Relaxed structures from a DFT study of N on O's site next to N on O's site in Ga2O3 (C2/m)

They can include metastable forms and reference structures, such as a clean host or a free molecule. Learned potentials proposed many of the starting structures, and made any amorphous part.

A periodic cell (Ga68N2O100, charge -2), relaxed in DD-r2SCAN (26.5% exact exchange):
170
Lattice="-3.3153 -4.5262 -11.2031 -1.3831 -12.0698 5.6015 -10.7797 6.0349 -5.6015" pbc="T T T"
Ga -13.408 1.505 -15.148
O -12.93 -4.517 -13.385
O -12.953 -1.51 -13.39
O -12.973 1.495 -13.386
Ga -10.092 -3.009 -12.847
Ga -10.091 0.011 -12.843
O -9.116 -4.523 -12.561
O -9.11 -1.5 -12.555
Ga -13.285 -6.031 -12.236
Ga -13.287 -3.018 -12.234
Ga -13.298 -0.003 -12.231
O -11.419 -6.026 -11.553
O -5.341 -4.531 -11.557
O -11.417 -3.009 -11.559
O -11.419 -0.009 -11.558
O -13.456 -7.538 -10.834
O -7.381 -6.038 -10.844
O -13.456 -4.52 -10.847
O -7.38 -3.019 -10.836
O -13.464 -1.51 -10.845
Ga -11.59 -10.55 -10.151
Ga -5.501 -6.048 -10.18
Ga -5.512 -3.027 -10.165
Ga -11.58 -1.504 -10.151
Ga -11.58 1.532 -10.17
Ga -11.588 -7.53 -10.141
Ga -11.582 -4.519 -10.133
O -9.675 -4.524 -9.853
O -9.685 -7.543 -9.842
O -3.607 -6.041 -9.838
O -9.676 -1.503 -9.843
O -9.675 1.507 -9.835
Ga -8.701 -9.05 -9.556
Ga -8.706 -6.034 -9.548
Ga -8.705 -3.015 -9.543
Ga -8.696 0.001 -9.547
O -11.937 -12.062 -9.002
O -11.931 -9.045 -9.001
O -5.832 -7.564 -9.03
O -11.893 -6.028 -9.005
O -5.849 -4.545 -9.019
O -11.888 -3.005 -9.011
O -5.839 -1.517 -9.009
O -11.908 0.016 -9.017
O -11.901 3.044 -9.03
O -8.266 -12.067 -7.785
O -8.228 -9.059 -7.798
O -8.209 -6.04 -7.8
O -8.207 -3.012 -7.797
O -8.22 0.009 -7.793
Ga -5.391 -10.584 -7.281
Ga -5.398 -7.566 -7.264
Ga -5.409 -4.548 -7.255
Ga -11.461 3.032 -7.27
Ga -11.471 -9.037 -7.237
Ga -11.502 -6.024 -7.195
Ga -11.499 -3.014 -7.2
Ga -5.376 -1.516 -7.245
Ga -11.456 0.004 -7.25
O -4.397 -12.079 -6.96
O -10.482 -10.555 -6.962
O -4.405 -9.07 -6.984
O -10.453 -7.548 -6.991
O -4.419 -6.055 -6.972
O -10.438 -4.521 -7.017
O -4.43 -3.047 -6.964
O -10.448 -1.492 -6.996
O -10.468 1.523 -6.976
O -10.475 4.535 -6.944
Ga -8.594 -4.526 -6.652
Ga -8.592 -13.579 -6.64
Ga -8.587 -10.56 -6.641
Ga -8.588 -7.543 -6.65
Ga -2.525 -3.018 -6.623
Ga -8.582 -1.507 -6.647
Ga -8.572 1.512 -6.638
O -6.724 -13.588 -5.956
O -6.713 -10.572 -5.975
O -12.804 -9.114 -5.974
O -6.721 -7.554 -5.969
O -6.73 -4.533 -5.96
O -6.714 -1.504 -5.957
O -6.695 1.515 -5.957
N -12.826 -6.066 -5.931
O -8.753 -12.07 -5.236
O -8.748 -9.069 -5.24
O -8.754 -6.047 -5.246
O -2.692 -4.553 -5.235
O -8.752 -3.007 -5.248
O -2.732 -1.601 -5.233
O -8.744 0.019 -5.245
O -8.748 3.022 -5.237
Ga -6.887 -12.078 -4.563
Ga -6.887 -9.057 -4.565
Ga -12.965 -7.466 -4.599
Ga -6.901 -6.034 -4.565
Ga -6.901 -3.013 -4.563
Ga -6.881 0.007 -4.562
Ga -6.879 3.026 -4.558
O -4.999 -12.083 -4.273
O -5 -9.043 -4.284
O -5.013 -6.025 -4.261
O -5.004 -15.103 -4.245
O -11.042 -7.555 -4.197
O -11.032 -4.525 -4.173
O -5.024 -3.024 -4.222
O -11.039 -1.495 -4.204
O -5.011 -0.005 -4.205
O -11.055 1.511 -4.244
Ga -4.022 -13.591 -3.961
Ga -4.032 -10.563 -3.985
Ga -4.027 -7.534 -3.967
Ga -4.023 -4.524 -3.954
Ga -4.02 -1.517 -3.95
Ga -10.08 3.019 -3.951
Ga -10.073 -9.057 -3.941
Ga -10.078 -6.038 -3.94
Ga -10.076 -3.012 -3.943
Ga -10.068 0.006 -3.946
O -7.199 -10.565 -3.404
O -7.226 -7.545 -3.411
O -7.254 -4.523 -3.413
O -7.249 -1.502 -3.409
O -7.236 1.517 -3.406
O -3.599 -13.622 -2.21
O -3.615 -10.561 -2.243
O -9.609 -9.052 -2.179
O -3.597 -7.502 -2.219
O -9.607 -6.035 -2.172
O -3.577 -4.516 -2.194
O -9.606 -3.009 -2.175
O -3.582 -1.514 -2.183
O -3.591 1.507 -2.174
Ga -6.799 -4.514 -1.651
Ga -6.72 -10.562 -1.635
Ga -6.763 -7.541 -1.644
Ga -6.789 -1.5 -1.648
O -5.771 -12.09 -1.362
O -5.771 -9.034 -1.366
O -5.812 -6.012 -1.369
O -5.808 -3.01 -1.364
O -11.858 -4.526 -1.324
Ga -3.831 -12.066 -1.042
Ga -3.83 -9.056 -1.044
Ga -9.966 -7.539 -1.033
Ga -3.903 -6.035 -1.032
Ga -9.971 -4.519 -1.034
Ga -3.904 -3.019 -1.036
Ga -3.9 -0.004 -1.038
O -2.016 -5.971 -0.388
O -2.014 -3.005 -0.375
N -2.044 -9.021 -0.335
O -8.095 -7.538 -0.348
O -8.108 -4.517 -0.343
O -4.157 -10.559 0.343
O -4.111 -7.451 0.36
O -10.139 -6.035 0.375
O -4.067 -4.501 0.355
Ga -2.167 -10.56 0.911
Ga -2.18 -7.622 0.995
Ga -2.175 -4.553 1.014
O -6.39 -9.04 1.398
O -6.392 -6.021 1.385
Ga -5.393 -10.559 1.655
Ga -5.393 -7.532 1.65
O -2.576 -12.051 2.233
O -2.576 -9.07 2.228
O -2.505 -6.062 2.159
Ga -2.076 -9.065 3.947
Ga -2.074 -12.06 3.95

A periodic cell (Ga68N2O100, charge +2), relaxed in r2SCAN:
170
Lattice="-3.3555 -4.5596 -11.2827 -1.3864 -12.1589 5.6413 -10.8701 6.0794 -5.6413" pbc="T T T"
Ga -13.541 -1.502 -15.253
Ga -13.558 1.517 -15.259
O -13.067 -4.547 -13.485
O -13.063 -1.514 -13.487
O -13.06 1.525 -13.494
Ga -10.178 -3.034 -12.942
Ga -10.178 0.002 -12.947
O -9.192 -4.559 -12.651
O -9.188 -1.517 -12.656
Ga -13.43 -6.064 -12.314
Ga -13.4 -3.033 -12.33
Ga -13.379 0.013 -12.329
O -5.39 -4.542 -11.669
O -11.518 -6.07 -11.628
O -11.511 -3.046 -11.633
O -11.51 -0.007 -11.642
O -7.442 -6.057 -11.067
O -13.587 -7.592 -10.922
O -13.586 -4.553 -10.931
O -7.451 -3.039 -10.933
O -13.579 -1.529 -10.936
Ga -5.595 -5.968 -10.303
Ga -11.667 -1.536 -10.251
Ga -11.707 -10.647 -10.225
Ga -11.718 -7.613 -10.235
Ga -11.697 -4.567 -10.235
Ga -5.565 -2.984 -10.248
Ga -11.674 1.518 -10.241
O -9.797 -7.646 -9.936
Ga -8.818 -6.116 -9.852
O -9.762 -4.581 -9.854
O -9.76 -1.543 -9.884
O -9.777 1.505 -9.895
O -3.733 -6.09 -9.839
Ga -8.795 -9.165 -9.607
Ga -8.75 -3.054 -9.593
Ga -8.777 -0.012 -9.622
O -12.053 -12.16 -9.069
O -12.037 -9.125 -9.07
O -12.034 -6.086 -9.077
O -5.933 -4.479 -9.087
O -12.03 -3.052 -9.08
O -5.933 -1.492 -9.068
O -12.04 -0.017 -9.102
O -12.021 3.034 -9.065
N -6.529 -6.984 -8.609
N -7.698 -6.695 -8.314
O -8.294 -12.187 -7.855
O -8.294 -9.2 -7.837
O -8.316 -3.061 -7.8
O -8.328 0.018 -7.842
Ga -11.529 -0.031 -7.358
Ga -5.45 -13.667 -7.301
Ga -5.477 -10.625 -7.33
Ga -11.539 -9.116 -7.306
Ga -11.556 -6.097 -7.312
Ga -5.432 -4.514 -7.316
Ga -11.556 -3.062 -7.315
Ga -5.443 -1.5 -7.302
Ga -11.571 3.04 -7.289
O -4.465 -9.098 -7.069
O -10.494 -7.589 -7.084
Ga -5.409 -7.563 -7.071
O -10.514 -4.589 -7.063
O -4.467 -12.136 -7.039
O -10.566 -10.644 -7.011
O -4.43 -6.033 -6.987
O -4.443 -3.013 -7.005
O -10.559 -1.546 -7.011
O -10.607 1.508 -6.976
O -10.597 4.562 -6.982
Ga -8.672 -13.692 -6.691
Ga -8.662 -10.695 -6.676
Ga -2.52 -3.032 -6.698
Ga -8.656 -1.474 -6.685
Ga -8.68 1.534 -6.673
Ga -8.632 -7.711 -6.62
Ga -8.723 -4.394 -6.468
O -6.782 -13.675 -5.998
O -6.776 -10.639 -5.99
O -12.878 -9.112 -6.004
O -12.88 -6.084 -6.012
O -6.814 -4.604 -6.045
O -6.784 -1.518 -5.99
O -6.792 1.526 -5.988
O -6.785 -7.621 -5.857
O -8.841 -6.063 -5.372
O -8.831 -12.162 -5.284
O -8.837 -9.137 -5.254
O -2.685 -4.548 -5.281
O -2.684 -1.521 -5.299
O -8.853 0.021 -5.272
O -8.861 3.044 -5.269
O -8.837 -2.98 -5.204
Ga -6.941 -12.146 -4.59
Ga -13.063 -7.609 -4.598
Ga -6.92 -3.002 -4.553
Ga -6.948 0.023 -4.585
Ga -6.959 3.044 -4.58
Ga -6.954 -9.129 -4.517
Ga -6.938 -6.084 -4.548
O -5.047 -15.194 -4.27
O -5.039 -12.162 -4.267
O -5.035 -9.119 -4.272
O -11.144 -7.601 -4.3
O -5.024 -6.086 -4.254
O -11.135 -4.548 -4.306
O -5.027 -3.052 -4.273
O -11.182 -1.494 -4.271
O -5.036 -0.005 -4.266
O -11.227 1.549 -4.219
Ga -4.049 -13.681 -3.976
Ga -4.049 -10.644 -3.981
Ga -10.185 -9.131 -3.959
Ga -4.025 -7.612 -3.976
Ga -10.17 -6.08 -3.993
Ga -4.021 -4.566 -3.984
Ga -4.03 -1.522 -4.017
Ga -10.185 0.022 -3.967
Ga -10.212 -3.008 -3.923
O -7.308 -10.644 -3.41
O -7.341 -7.583 -3.386
O -7.302 -4.55 -3.445
O -7.301 -1.497 -3.43
O -7.306 1.526 -3.426
O -3.531 -1.536 -2.255
O -3.56 -13.678 -2.212
O -3.565 -10.645 -2.215
O -9.73 -9.115 -2.189
O -3.57 -7.622 -2.21
O -9.721 -6.074 -2.217
O -3.57 -4.569 -2.195
O -9.701 -3.022 -2.18
O -3.564 1.525 -2.231
Ga -6.85 -4.553 -1.656
Ga -6.847 -1.507 -1.665
Ga -6.83 -10.637 -1.637
Ga -6.842 -7.597 -1.624
O -5.83 -12.151 -1.363
O -5.836 -9.114 -1.375
O -5.844 -6.067 -1.368
O -11.965 -4.545 -1.387
O -5.847 -3.033 -1.387
Ga -3.913 -12.163 -1.061
Ga -3.924 -9.142 -1.055
Ga -3.951 -6.118 -1.087
Ga -3.934 -3.035 -1.093
Ga -3.917 0.01 -1.124
Ga -10.065 -7.59 -1.042
Ga -10.067 -4.558 -1.041
O -2.019 -9.14 -0.368
O -2.034 -6.139 -0.437
O -8.187 -4.571 -0.36
O -8.188 -7.598 -0.342
O -2.031 -3.056 -0.268
O -4.08 -10.645 0.347
O -4.088 -7.601 0.35
O -10.25 -6.087 0.363
O -4.057 -4.516 0.405
Ga -2.148 -4.726 0.827
Ga -2.192 -10.653 1.033
Ga -2.216 -7.646 1.044
O -6.428 -9.127 1.364
O -6.429 -6.106 1.364
Ga -5.428 -10.641 1.638
Ga -5.428 -7.619 1.661
O -2.527 -12.163 2.189
O -2.544 -9.138 2.201
O -2.555 -6.059 2.16
Ga -2.073 -12.147 3.96

A periodic cell (Ga68N2O100), relaxed in r2SCAN:
170
Lattice="-3.3555 -4.5596 -11.2827 -1.3864 -12.1589 5.6413 -10.8701 6.0794 -5.6413" pbc="T T T"
Ga -13.535 1.51 -15.28
O -13.049 -4.569 -13.481
O -13.057 -1.529 -13.497
O -13.09 1.499 -13.507
Ga -10.191 -3.038 -12.949
Ga -10.189 -0.005 -12.949
O -9.194 -4.555 -12.657
O -9.192 -1.523 -12.663
Ga -13.4 -6.087 -12.317
Ga -13.401 -3.046 -12.328
Ga -13.416 -0.011 -12.334
O -11.514 -6.087 -11.615
O -5.392 -4.564 -11.648
O -11.52 -3.048 -11.638
O -11.53 -0.018 -11.65
O -13.564 -7.606 -10.906
O -7.45 -6.081 -10.917
O -13.562 -4.579 -10.907
O -7.447 -3.046 -10.924
O -13.576 -1.533 -10.928
Ga -11.686 -10.628 -10.219
Ga -11.69 -7.601 -10.212
Ga -5.56 -6.086 -10.238
Ga -11.68 -4.571 -10.206
Ga -5.56 -3.044 -10.238
Ga -11.686 -1.527 -10.24
Ga -11.701 1.509 -10.25
O -3.647 -6.091 -9.943
O -9.769 -4.56 -9.905
O -9.777 -1.527 -9.907
O -9.786 1.499 -9.926
O -9.786 -7.603 -9.849
Ga -8.782 -9.123 -9.611
Ga -8.783 -6.081 -9.609
Ga -8.779 -3.041 -9.614
Ga -8.783 -0.006 -9.627
O -12.051 -12.153 -9.083
O -5.913 -7.605 -9.077
O -5.911 -4.569 -9.08
O -12.038 -3.043 -9.071
O -5.909 -1.527 -9.079
O -12.047 -0.005 -9.081
O -11.978 3.06 -9.101
O -11.985 -9.102 -9.02
O -11.979 -6.101 -9.013
O -8.317 0.003 -7.852
O -8.312 -12.162 -7.848
O -8.378 -9.1 -7.824
O -8.377 -6.1 -7.822
O -8.308 -3.035 -7.842
Ga -5.443 -13.679 -7.304
Ga -5.425 -10.652 -7.306
Ga -5.447 -7.613 -7.302
Ga -5.435 -4.565 -7.307
Ga -11.572 -3.033 -7.297
Ga -5.452 -1.521 -7.305
Ga -11.576 0.001 -7.309
Ga -11.573 3.042 -7.314
Ga -11.558 -9.12 -7.229
Ga -11.557 -6.077 -7.223
O -10.569 4.563 -7.074
O -4.433 -12.171 -7.018
O -10.572 -10.66 -7.006
O -4.44 -9.127 -7.019
O -4.454 -6.093 -7.024
O -10.57 -4.538 -6.997
O -4.457 -3.039 -7.02
O -10.578 -1.513 -7.016
O -10.586 1.521 -7.018
Ga -8.667 -13.68 -6.688
Ga -8.654 -10.649 -6.679
Ga -8.654 -4.549 -6.673
Ga -2.559 -3.056 -6.709
Ga -8.669 -1.513 -6.683
Ga -8.676 1.531 -6.717
Ga -8.669 -7.6 -6.619
N -10.685 -7.599 -6.392
O -6.777 -13.688 -6.002
O -6.756 -10.665 -6.009
O -12.983 -9.198 -6.03
O -6.777 -7.603 -5.996
O -12.983 -5.999 -6.025
O -6.757 -4.537 -6
O -6.78 -1.507 -5.995
O -6.793 1.539 -6.016
O -8.826 -12.177 -5.281
O -8.759 -9.2 -5.257
O -8.758 -6 -5.252
O -2.728 -4.582 -5.281
O -8.825 -3.021 -5.274
O -2.708 -1.516 -5.286
O -8.836 0.008 -5.285
O -8.841 3.047 -5.308
N -11.056 -7.599 -4.89
Ga -13.073 -7.599 -4.663
Ga -6.939 -12.166 -4.598
Ga -6.925 -9.13 -4.579
Ga -6.926 -6.064 -4.573
Ga -6.939 -3.028 -4.589
Ga -6.954 0.006 -4.595
Ga -6.956 3.048 -4.606
O -5.039 -15.205 -4.273
O -5.031 -12.167 -4.273
O -5.025 -9.116 -4.277
O -5.029 -6.08 -4.262
O -11.17 -4.538 -4.276
O -5.031 -3.026 -4.258
O -11.163 -1.516 -4.26
O -5.045 0.008 -4.263
O -11.162 1.515 -4.266
Ga -10.184 -9.121 -4.058
Ga -10.183 -6.078 -4.053
Ga -4.046 -13.687 -3.978
Ga -4.048 -10.642 -3.984
Ga -4.033 -7.598 -3.977
Ga -4.05 -4.554 -3.975
Ga -10.166 -3.034 -3.974
Ga -4.038 -1.506 -3.98
Ga -10.164 -0.001 -3.974
Ga -10.167 3.034 -3.987
O -7.266 -10.654 -3.429
O -7.283 -7.597 -3.433
O -7.266 -4.539 -3.417
O -7.298 -1.511 -3.426
O -7.306 1.529 -3.442
O -9.763 -9.098 -2.269
O -9.757 -6.097 -2.262
O -3.588 -13.681 -2.207
O -3.605 -10.624 -2.211
O -3.577 -7.593 -2.203
O -3.574 -4.55 -2.202
O -9.691 -3.046 -2.198
O -3.572 -1.514 -2.204
O -3.572 1.519 -2.207
Ga -6.823 -10.636 -1.657
Ga -6.825 -7.591 -1.662
Ga -6.833 -1.514 -1.653
Ga -6.821 -4.55 -1.643
O -5.847 -12.162 -1.363
O -5.841 -9.111 -1.367
O -5.833 -6.073 -1.367
O -11.965 -4.559 -1.372
O -5.838 -3.028 -1.339
Ga -3.947 -12.148 -1.061
Ga -10.051 -7.598 -1.07
Ga -10.055 -4.57 -1.063
Ga -3.933 -9.112 -1.043
Ga -3.925 -6.075 -1.044
Ga -3.925 -3.033 -1.044
Ga -3.929 0.003 -1.046
O -2.045 -9.101 -0.359
O -8.178 -7.592 -0.376
O -2.038 -6.073 -0.358
O -2.035 -3.038 -0.365
O -8.17 -4.57 -0.349
O -10.216 -6.069 0.35
O -4.116 -10.613 0.368
O -4.095 -7.59 0.361
O -4.094 -4.555 0.366
Ga -2.217 -10.629 1.039
Ga -2.204 -7.598 1.047
Ga -2.201 -4.563 1.047
O -6.438 -9.107 1.378
O -6.421 -6.08 1.373
Ga -5.446 -10.626 1.666
Ga -5.429 -7.599 1.664
O -2.493 -12.178 2.184
O -2.56 -9.116 2.208
O -2.558 -6.079 2.208
Ga -2.09 -12.155 3.97

A periodic cell (Ga68N2O100, charge -2), relaxed in r2SCAN:
170
Lattice="-3.3555 -4.5596 -11.2827 -1.3864 -12.1589 5.6413 -10.8701 6.0794 -5.6413" pbc="T T T"
Ga -13.531 1.516 -15.254
O -13.038 -4.551 -13.479
O -13.061 -1.521 -13.484
O -13.081 1.506 -13.48
Ga -10.187 -3.032 -12.941
Ga -10.186 0.01 -12.937
O -9.204 -4.557 -12.653
O -9.197 -1.512 -12.647
Ga -13.404 -6.075 -12.322
Ga -13.406 -3.041 -12.321
Ga -13.417 -0.004 -12.319
O -11.522 -6.071 -11.632
O -5.397 -4.564 -11.637
O -11.52 -3.031 -11.638
O -11.522 -0.008 -11.638
O -13.575 -7.593 -10.912
O -7.453 -6.084 -10.924
O -13.575 -4.553 -10.926
O -7.451 -3.042 -10.916
O -13.583 -1.52 -10.924
Ga -5.557 -6.092 -10.251
Ga -11.693 -10.628 -10.222
Ga -11.69 -7.585 -10.211
Ga -11.684 -4.552 -10.202
Ga -5.567 -3.05 -10.237
Ga -11.682 -1.515 -10.221
Ga -11.682 1.543 -10.241
O -9.772 -7.599 -9.911
O -3.647 -6.086 -9.905
O -9.761 -4.557 -9.922
O -9.763 -1.513 -9.911
O -9.762 1.519 -9.904
Ga -8.781 -9.117 -9.622
Ga -8.786 -6.079 -9.614
Ga -8.785 -3.037 -9.609
Ga -8.775 0.002 -9.613
O -12.05 -12.151 -9.066
O -12.044 -9.111 -9.065
O -5.898 -7.62 -9.096
O -12.005 -6.073 -9.068
O -5.915 -4.579 -9.084
O -12 -3.026 -9.074
O -5.906 -1.528 -9.074
O -12.021 0.017 -9.081
O -12.013 3.067 -9.095
O -8.292 -9.126 -7.853
O -8.274 -6.085 -7.855
O -8.272 -3.034 -7.851
O -8.331 -12.157 -7.84
O -8.285 0.009 -7.848
Ga -5.442 -10.662 -7.335
Ga -11.568 -9.104 -7.291
Ga -5.449 -7.621 -7.318
Ga -5.461 -4.581 -7.309
Ga -11.6 -3.036 -7.25
Ga -5.428 -1.526 -7.3
Ga -11.553 0.005 -7.303
Ga -11.559 3.055 -7.324
Ga -11.603 -6.068 -7.245
O -10.53 -4.554 -7.069
O -4.44 -12.168 -7.011
O -10.572 -10.633 -7.014
O -4.448 -9.137 -7.036
O -10.544 -7.603 -7.043
O -4.462 -6.099 -7.024
O -4.473 -3.068 -7.016
O -10.539 -1.504 -7.048
O -10.557 1.535 -7.027
O -10.566 4.569 -6.995
Ga -8.667 -13.68 -6.689
Ga -8.662 -10.639 -6.69
Ga -8.664 -7.6 -6.698
Ga -8.671 -4.559 -6.7
Ga -2.553 -3.041 -6.671
Ga -8.658 -1.517 -6.695
Ga -8.647 1.523 -6.687
O -6.783 -13.688 -5.996
O -6.772 -10.65 -6.015
O -12.91 -9.178 -6.014
O -6.78 -7.61 -6.009
N -12.934 -6.109 -5.97
O -6.79 -4.566 -6
O -6.773 -1.515 -5.997
O -6.754 1.526 -5.997
O -8.828 -12.159 -5.276
O -8.823 -9.135 -5.28
O -8.828 -6.091 -5.286
O -2.72 -4.585 -5.274
O -8.827 -3.029 -5.288
O -2.76 -1.609 -5.274
O -8.819 0.018 -5.285
O -8.822 3.045 -5.277
Ga -6.945 -12.168 -4.595
Ga -6.946 -9.124 -4.597
Ga -13.07 -7.522 -4.632
Ga -6.96 -6.079 -4.597
Ga -6.96 -3.036 -4.596
Ga -6.94 0.007 -4.594
Ga -6.937 3.048 -4.589
O -5.048 -15.215 -4.272
O -5.043 -12.172 -4.3
O -5.043 -9.111 -4.312
O -5.057 -6.07 -4.29
O -5.068 -3.047 -4.251
O -11.145 1.521 -4.272
O -11.132 -7.609 -4.226
O -11.121 -4.558 -4.202
O -11.128 -1.508 -4.234
O -5.056 -0.005 -4.233
Ga -4.058 -13.691 -3.985
Ga -4.067 -10.641 -4.008
Ga -10.155 -9.122 -3.967
Ga -4.063 -7.59 -3.991
Ga -10.158 -6.082 -3.966
Ga -4.059 -4.557 -3.98
Ga -10.157 -3.035 -3.967
Ga -4.057 -1.528 -3.977
Ga -10.15 0.005 -3.971
Ga -10.163 3.04 -3.977
O -7.269 -10.643 -3.429
O -7.296 -7.601 -3.436
O -7.324 -4.557 -3.438
O -7.318 -1.513 -3.434
O -7.306 1.528 -3.431
O -3.634 -10.639 -2.256
O -3.618 -13.722 -2.224
O -9.676 -9.119 -2.194
O -3.616 -7.558 -2.233
O -9.675 -6.079 -2.186
O -3.598 -4.549 -2.21
O -9.674 -3.032 -2.189
O -3.603 -1.525 -2.199
O -3.613 1.518 -2.189
Ga -6.818 -7.597 -1.659
Ga -6.854 -4.548 -1.665
Ga -6.844 -1.512 -1.662
Ga -6.774 -10.64 -1.65
O -5.817 -12.178 -1.375
O -5.817 -9.101 -1.379
O -5.859 -6.057 -1.382
O -5.855 -3.033 -1.377
O -11.952 -4.559 -1.335
Ga -3.862 -12.156 -1.047
Ga -3.861 -9.122 -1.05
Ga -10.045 -7.594 -1.041
Ga -3.935 -6.079 -1.041
Ga -10.05 -4.552 -1.041
Ga -3.936 -3.041 -1.045
Ga -3.932 -0.004 -1.046
O -2.032 -6.019 -0.388
O -2.029 -3.029 -0.375
N -2.062 -9.089 -0.334
O -8.157 -7.594 -0.348
O -8.171 -4.55 -0.343
O -4.188 -10.637 0.345
O -4.142 -7.509 0.359
O -10.218 -6.079 0.376
O -4.098 -4.537 0.354
Ga -2.182 -10.638 0.92
Ga -2.194 -7.677 1.001
Ga -2.189 -4.586 1.022
O -6.437 -9.107 1.41
O -6.439 -6.065 1.397
Ga -5.432 -10.637 1.668
Ga -5.432 -7.588 1.663
O -2.6 -12.139 2.246
O -2.601 -9.138 2.242
O -2.529 -6.108 2.174
Ga -2.085 -12.148 3.974
Ga -2.088 -9.131 3.971
